Relaxed point defects in HfO2 (Pnma)

Each is one defect in a periodic cell, named by the atoms that it adds and removes. Nearby atoms may have rearranged, and its site needn't be the most stable one. Unless it was free, the lattice is the bulk crystal's, which may come from another functional.

Mo in place of one Hf atom (Hf31MoO64, charge +2), relaxed in HSE06:
96
Lattice="5.541 -6.6335 6.4679 -5.541 -6.6335 6.4679 5.541 -6.6335 -6.4679" pbc="T T T"
O 5.709 -7.408 -4.275
Hf 4.134 -9.13 -3.937
Hf 4.187 -5.804 -3.893
O 7.582 -9.091 -3.783
O 3.567 -7.475 -2.726
O 5.453 -9.125 -2.253
O 2.644 -9.162 -1.004
O 2.649 -5.802 -1.049
Hf 4.179 -10.799 -0.717
Hf 4.142 -7.472 -0.663
O 6.33 -10.775 -0.511
O 0.769 -7.471 -0.508
O 0.769 -4.137 -0.506
O 0.789 -10.89 -0.443
O 4.797 -12.437 0.491
O 4.696 -9.18 0.524
O 4.768 -5.804 0.491
Mo 1.381 -12.438 0.728
Hf 6.964 -12.437 0.681
Hf 1.372 -9.123 0.682
Hf 6.909 -9.133 0.699
Hf 1.373 -5.805 0.676
Hf 1.372 -2.483 0.683
O 2.761 -13.883 0.947
O 2.76 -10.993 0.946
O 8.453 -14.101 1.028
O 8.453 -10.772 1.027
O 2.863 -7.425 1.012
O 2.863 -4.18 1.012
O 5.663 -14.122 2.235
O 0.168 -10.833 2.191
O 5.663 -10.752 2.235
O 0.104 -7.467 2.194
O 5.643 -7.479 2.208
O 0.103 -4.14 2.193
Hf 4.189 -12.438 2.541
Hf -1.407 -9.11 2.531
Hf -1.396 -5.804 2.519
Hf 4.12 -5.805 2.529
Hf 4.198 -15.79 2.608
Hf 4.199 -9.084 2.609
O 7.539 -15.76 2.749
O 1.997 -12.437 2.667
O 7.564 -12.437 2.734
O 2.042 -9.15 2.684
O 7.539 -9.115 2.75
O 1.97 -5.804 2.742
O 3.557 -14.086 3.725
O -1.973 -10.766 3.742
O 3.557 -10.789 3.725
O -2.002 -7.446 3.731
O 3.512 -7.447 3.732
O -2.003 -4.161 3.731
Hf 1.402 -14.1 3.944
Hf 6.955 -14.083 3.927
Hf 1.401 -10.775 3.943
Hf 6.955 -10.791 3.928
Hf 1.373 -7.482 3.886
Hf 1.373 -4.127 3.886
O 5.457 -12.437 4.241
O -0.086 -9.117 4.214
O 5.429 -15.838 4.322
O -0.07 -12.437 4.259
O 5.429 -9.038 4.323
O -0.14 -5.803 4.269
O 2.662 -15.737 5.44
O 2.599 -12.438 5.407
O 2.661 -9.137 5.44
O -2.977 -5.805 5.446
O -2.898 -9.078 5.464
O 2.735 -5.803 5.506
Hf 4.157 -17.414 5.764
Hf 4.162 -14.106 5.785
Hf -1.398 -10.77 5.804
Hf 4.162 -10.768 5.784
Hf 4.157 -7.46 5.765
Hf -1.364 -7.442 5.752
O 0.74 -14.132 5.992
O 0.74 -10.743 5.992
O 0.789 -7.465 5.955
O -4.753 -7.351 6.025
O 4.753 -12.437 6.942
O 4.869 -19.071 6.995
O 4.794 -15.774 6.962
O -0.844 -9.061 6.991
O 4.793 -9.1 6.962
Hf 1.362 -12.438 7.138
Hf 1.368 -9.106 7.165
O 2.891 -14.108 7.488
O 2.89 -10.768 7.487
O 0.102 -10.762 8.675
O 1.991 -12.438 9.181
O -2.028 -10.794 10.199
Hf 1.39 -14.077 10.388
Hf 1.39 -10.799 10.387
O -0.128 -12.437 10.701

Mo in place of one Hf atom (Hf31MoO64, charge +1, atomic moments summing to 1 μB), loosely relaxed in HSE06:
96
Lattice="5.541 -6.6335 6.4679 -5.541 -6.6335 6.4679 5.541 -6.6335 -6.4679" pbc="T T T"
O 5.648 -7.545 -4.234
Hf 4.15 -9.106 -3.932
Hf 4.19 -5.773 -3.9
O 7.583 -9.106 -3.768
O 3.561 -7.461 -2.719
O 5.438 -9.172 -2.213
O 2.654 -9.131 -1.011
O 2.647 -5.828 -1.016
Hf 4.211 -10.773 -0.726
Hf 4.132 -7.466 -0.664
O 0.804 -10.835 -0.478
O 6.357 -10.785 -0.503
O 0.766 -7.468 -0.497
O 0.77 -4.154 -0.505
O 4.803 -12.442 0.455
O 4.743 -9.154 0.509
O 4.77 -5.799 0.498
Mo 1.493 -12.518 0.571
Hf 6.956 -12.433 0.705
Hf 1.361 -9.144 0.681
Hf 6.925 -9.119 0.674
Hf 1.362 -5.82 0.693
Hf 1.354 -2.522 0.697
O 8.465 -14.1 1.036
O 2.855 -13.932 0.981
O 2.847 -10.909 0.95
O 8.468 -10.786 1.037
O 2.877 -7.45 1.038
O 2.86 -4.173 1.022
O 5.663 -14.092 2.223
O 5.65 -10.788 2.208
O 5.636 -7.476 2.207
O 0.105 -7.435 2.198
O 0.125 -4.142 2.191
O 0.027 -10.642 2.312
Hf 4.138 -12.431 2.494
Hf -1.405 -9.106 2.543
Hf -1.405 -5.795 2.517
Hf 4.135 -5.801 2.541
Hf 4.19 -15.762 2.589
O 1.908 -12.412 2.609
Hf 4.166 -9.103 2.571
O 7.538 -15.744 2.738
O 7.569 -12.434 2.742
O 2.01 -9.13 2.708
O 7.522 -9.125 2.73
O 1.991 -5.799 2.757
O 3.526 -14.063 3.701
O 3.519 -10.799 3.696
O 3.533 -7.456 3.739
O -2.033 -7.43 3.719
O -2.007 -4.155 3.719
O -2.019 -10.761 3.781
Hf 1.381 -14.096 3.913
Hf 6.95 -14.076 3.934
Hf 1.364 -10.762 3.915
Hf 6.922 -10.793 3.919
Hf 1.381 -7.465 3.9
Hf 1.398 -4.119 3.901
O -0.08 -12.434 4.233
O 5.424 -12.433 4.24
O 5.431 -15.774 4.288
O 5.419 -9.109 4.274
O -0.146 -9.003 4.293
O -0.135 -5.803 4.265
O 2.664 -15.74 5.43
O 2.611 -12.439 5.402
O 2.664 -9.133 5.433
O -2.921 -5.794 5.42
O -2.889 -9.079 5.489
O 2.756 -5.802 5.517
Hf -1.313 -7.476 5.719
Hf 4.184 -17.419 5.79
Hf 4.155 -14.096 5.761
Hf -1.419 -10.766 5.811
Hf 4.151 -10.782 5.754
Hf 4.152 -7.46 5.787
O 0.741 -14.111 5.963
O 0.733 -10.748 5.959
O -4.766 -7.421 5.979
O 0.827 -7.448 5.975
O 4.777 -15.753 6.947
O 4.745 -12.435 6.942
O 4.776 -9.128 6.943
O 4.931 -19.064 7.031
O -0.804 -9.079 6.991
Hf 1.37 -12.428 7.12
Hf 1.382 -9.115 7.153
O 2.872 -14.098 7.472
O 2.87 -10.778 7.466
O 0.101 -10.755 8.68
O 1.977 -12.429 9.175
O -1.999 -10.785 10.21
Hf 1.381 -14.095 10.356
Hf 1.393 -10.774 10.37
O -0.114 -12.44 10.715

Mo in place of one Hf atom (Hf31MoO64, atomic moments summing to 1.9 μB), loosely relaxed in HSE06:
96
Lattice="5.541 -6.6335 6.4679 -5.541 -6.6335 6.4679 5.541 -6.6335 -6.4679" pbc="T T T"
O 5.572 -7.592 -4.158
Hf 4.141 -9.12 -3.919
Hf 4.187 -5.803 -3.912
O 7.543 -9.113 -3.741
O 3.524 -7.47 -2.695
O 5.402 -9.222 -2.171
O 2.666 -9.135 -1.001
O 2.65 -5.804 -0.992
Hf 4.222 -10.762 -0.734
Hf 4.129 -7.467 -0.664
O 0.791 -10.793 -0.518
O 6.364 -10.793 -0.49
O 0.774 -7.463 -0.491
O 0.773 -4.145 -0.492
Mo 1.546 -12.437 0.517
O 4.795 -12.438 0.459
O 4.776 -9.138 0.507
O 4.77 -5.804 0.509
Hf 6.943 -12.436 0.719
Hf 1.372 -9.137 0.684
Hf 6.932 -9.12 0.674
Hf 1.359 -5.803 0.704
Hf 1.372 -2.472 0.684
O 8.458 -14.09 1.043
O 2.904 -14.039 0.995
O 2.904 -10.835 0.996
O 8.459 -10.784 1.043
O 2.879 -7.468 1.041
O 2.879 -4.139 1.04
O 5.65 -14.071 2.212
O 5.65 -10.803 2.211
O 5.638 -7.478 2.215
O 0.115 -7.435 2.206
O 0.115 -4.172 2.206
O 0.03 -10.649 2.31
Hf 4.109 -12.437 2.487
Hf -1.4 -9.12 2.548
Hf -1.4 -5.804 2.527
Hf 4.155 -15.751 2.552
Hf 4.155 -9.124 2.552
Hf 4.146 -5.804 2.554
O 7.522 -15.743 2.729
O 1.892 -12.438 2.657
O 2.002 -9.127 2.727
O 7.522 -9.132 2.729
O 7.561 -12.437 2.751
O 2.006 -5.804 2.757
O 3.513 -14.072 3.704
O 3.513 -10.803 3.704
O 3.546 -7.465 3.745
O -2.027 -7.448 3.713
O -2.026 -4.159 3.713
O -2.017 -10.771 3.773
Hf 1.365 -14.092 3.908
Hf 6.923 -14.08 3.927
Hf 1.365 -10.783 3.907
Hf 6.923 -10.795 3.926
Hf 1.395 -7.47 3.914
Hf 1.395 -4.137 3.914
O 5.418 -15.733 4.259
O -0.11 -12.437 4.25
O 5.41 -12.437 4.252
O 5.418 -9.143 4.259
O -0.14 -9.019 4.297
O -0.129 -5.804 4.268
O 2.67 -15.749 5.443
O 2.634 -12.438 5.423
O 2.671 -9.125 5.443
O -2.848 -5.804 5.403
O -2.876 -9.106 5.465
O 2.741 -5.804 5.507
Hf -1.319 -7.48 5.733
Hf 4.179 -17.431 5.805
Hf 4.158 -14.097 5.755
Hf -1.411 -10.774 5.805
Hf 4.159 -10.777 5.755
Hf 4.179 -7.443 5.806
O 0.748 -14.106 5.956
O 0.748 -10.768 5.955
O -4.751 -7.449 5.95
O 0.824 -7.447 5.979
O 4.751 -12.437 6.947
O 4.902 -19.071 7.045
O 4.778 -15.75 6.953
O -0.765 -9.102 6.975
O 4.778 -9.124 6.953
Hf 1.377 -12.436 7.124
Hf 1.391 -9.123 7.142
O 2.872 -14.097 7.473
O 2.873 -10.778 7.472
O 0.097 -10.764 8.683
O 1.975 -12.437 9.179
O -1.995 -10.776 10.213
Hf 1.382 -14.106 10.361
Hf 1.381 -10.77 10.36
O -0.115 -12.438 10.72

Mo in place of one Hf atom (Hf31MoO64, charge -1, atomic moments summing to 1 μB), loosely relaxed in HSE06:
96
Lattice="5.541 -6.6335 6.4679 -5.541 -6.6335 6.4679 5.541 -6.6335 -6.4679" pbc="T T T"
O 5.542 -7.577 -4.135
Hf 4.134 -9.123 -3.918
Hf 4.177 -5.803 -3.908
O 7.514 -9.115 -3.728
O 3.5 -7.474 -2.693
O 5.388 -9.225 -2.165
O 2.68 -9.144 -1.002
O 2.655 -5.804 -0.975
Hf 4.235 -10.748 -0.736
Hf 4.134 -7.459 -0.673
O 0.792 -10.79 -0.537
O 6.367 -10.791 -0.495
O 0.784 -7.472 -0.486
O 0.784 -4.135 -0.488
O 4.804 -12.438 0.448
Mo 1.638 -12.437 0.532
O 4.809 -9.113 0.491
O 4.774 -5.804 0.516
O 10.361 -12.437 0.579
Hf 6.929 -12.436 0.725
Hf 1.391 -9.169 0.672
Hf 6.939 -9.119 0.675
Hf 1.358 -5.802 0.704
Hf 1.392 -2.438 0.672
O 2.984 -14.144 1.045
O 8.439 -14.106 1.042
O 8.439 -10.768 1.042
O 2.984 -10.731 1.045
O 2.891 -7.487 1.046
O 2.892 -4.12 1.045
O 5.654 -14.065 2.191
O 5.655 -10.81 2.19
O 5.634 -7.476 2.219
O 0.106 -7.421 2.213
O 0.106 -4.187 2.214
O 0.001 -10.663 2.332
Hf 4.039 -12.437 2.424
Hf 4.132 -15.732 2.519
Hf -1.407 -9.118 2.55
Hf 4.132 -9.143 2.519
Hf -1.4 -5.804 2.526
Hf 4.149 -5.803 2.557
O 7.518 -15.747 2.728
O 1.87 -12.438 2.696
O 7.558 -12.437 2.747
O 1.973 -9.126 2.74
O 7.518 -9.128 2.728
O 2.012 -5.804 2.748
O 3.505 -14.067 3.699
O 3.505 -10.808 3.699
O 3.546 -7.474 3.742
O -2.033 -7.446 3.714
O -2.034 -4.162 3.715
O -2.041 -10.766 3.776
Hf 1.362 -14.09 3.912
Hf 6.899 -14.079 3.915
Hf 1.362 -10.785 3.911
Hf 6.899 -10.796 3.914
Hf 1.4 -7.467 3.915
Hf 1.399 -4.141 3.914
O 5.409 -15.704 4.244
O 5.409 -9.171 4.244
O -0.147 -12.437 4.282
O 5.41 -12.437 4.254
O -0.153 -9.016 4.303
O -0.119 -5.804 4.264
O 2.672 -15.739 5.445
O 2.648 -12.437 5.434
O 2.672 -9.135 5.445
O -2.766 -5.804 5.432
O -2.86 -9.097 5.465
O 2.714 -5.804 5.488
Hf 4.167 -14.101 5.741
Hf 4.167 -10.774 5.741
Hf -1.306 -7.494 5.732
Hf 4.18 -17.441 5.812
Hf -1.406 -10.782 5.795
Hf 4.18 -7.433 5.812
O -4.749 -7.451 5.93
O 0.761 -14.095 5.952
O 0.761 -10.78 5.951
O 0.827 -7.45 5.973
O 4.761 -12.437 6.94
O 4.782 -15.757 6.958
O -0.732 -9.128 6.959
O 4.782 -9.117 6.958
Hf 1.385 -12.436 7.13
Hf 1.398 -9.123 7.143
O 2.88 -14.091 7.475
O 2.881 -10.783 7.475
O 0.094 -10.765 8.686
O 1.969 -12.437 9.19
O -1.996 -10.766 10.21
Hf 1.369 -14.112 10.361
Hf 1.369 -10.763 10.361
O -0.126 -12.437 10.723

Mo in place of one Hf atom (Hf31MoO64, charge -2, atomic moments summing to 1.9 μB), loosely relaxed in HSE06:
96
Lattice="5.541 -6.6335 6.4679 -5.541 -6.6335 6.4679 5.541 -6.6335 -6.4679" pbc="T T T"
O 5.536 -7.544 -4.132
Hf 4.129 -9.112 -3.925
Hf 4.212 -5.798 -3.901
O 7.515 -9.107 -3.716
O 3.49 -7.47 -2.691
O 5.383 -9.2 -2.162
O 2.68 -9.184 -1.007
O 2.674 -5.798 -0.967
Hf 4.23 -10.738 -0.752
Hf 4.149 -7.447 -0.678
O 0.779 -10.791 -0.477
O 6.347 -10.768 -0.501
O 0.807 -7.477 -0.488
O 0.806 -4.12 -0.49
O 4.797 -12.433 0.402
O 10.128 -12.432 0.524
O 4.818 -9.093 0.486
O 4.775 -5.798 0.529
Mo 1.809 -12.432 0.606
Hf 6.914 -12.431 0.703
Hf 1.392 -9.171 0.682
Hf 6.942 -9.103 0.688
Hf 1.375 -5.797 0.7
Hf 1.393 -2.427 0.681
O 8.393 -14.179 1.015
O 8.393 -10.684 1.013
O 2.904 -7.502 1.037
O 2.904 -4.094 1.036
O 3.038 -14.181 1.079
O 3.039 -10.684 1.08
O 5.669 -14.056 2.173
O 5.668 -10.81 2.174
O 5.65 -7.457 2.239
O 0.131 -7.424 2.207
O 0.131 -4.175 2.207
O -0.004 -10.684 2.333
Hf 4.001 -12.431 2.368
Hf 4.139 -15.725 2.513
Hf -1.413 -9.119 2.542
Hf 4.139 -9.139 2.514
Hf -1.386 -5.798 2.518
Hf 4.179 -5.797 2.57
O 7.518 -15.761 2.747
O 7.588 -12.432 2.709
O 7.517 -9.103 2.747
O 2.038 -5.799 2.726
O 1.875 -12.432 2.809
O 1.975 -9.123 2.753
O 3.531 -14.063 3.704
O 3.53 -10.801 3.706
O -1.998 -7.454 3.688
O 3.555 -7.472 3.747
O -1.997 -4.143 3.689
O -2.052 -10.759 3.776
Hf 1.381 -14.095 3.938
Hf 6.894 -14.071 3.898
Hf 1.38 -10.77 3.938
Hf 6.894 -10.794 3.898
Hf 1.413 -7.445 3.923
Hf 1.413 -4.152 3.922
O 5.419 -9.162 4.249
O -0.098 -5.8 4.242
O 5.419 -15.702 4.25
O -0.172 -12.43 4.323
O 5.456 -12.433 4.268
O -0.159 -9.031 4.306
O -2.833 -5.798 5.278
O 2.654 -15.7 5.428
O 2.656 -9.162 5.429
O 2.607 -5.799 5.414
O 2.674 -12.433 5.458
O -2.862 -9.048 5.459
Hf 4.182 -14.089 5.736
Hf 4.182 -10.775 5.737
Hf -1.311 -7.493 5.715
Hf 4.176 -17.427 5.819
Hf -1.39 -10.784 5.789
Hf 4.176 -7.437 5.82
O 0.766 -14.074 5.966
O 0.768 -10.789 5.965
O 0.807 -7.463 5.968
O -4.762 -7.44 5.99
O 4.787 -12.432 6.941
O 4.779 -15.742 6.957
O -0.722 -9.137 6.953
O 4.78 -9.121 6.958
Hf 1.395 -12.431 7.151
Hf 1.401 -9.129 7.157
O 2.897 -14.083 7.48
O 2.898 -10.782 7.479
O 0.11 -10.772 8.706
O 1.989 -12.432 9.184
O -1.987 -10.757 10.216
Hf 1.404 -14.079 10.419
Hf 1.404 -10.785 10.419
O -0.112 -12.431 10.739
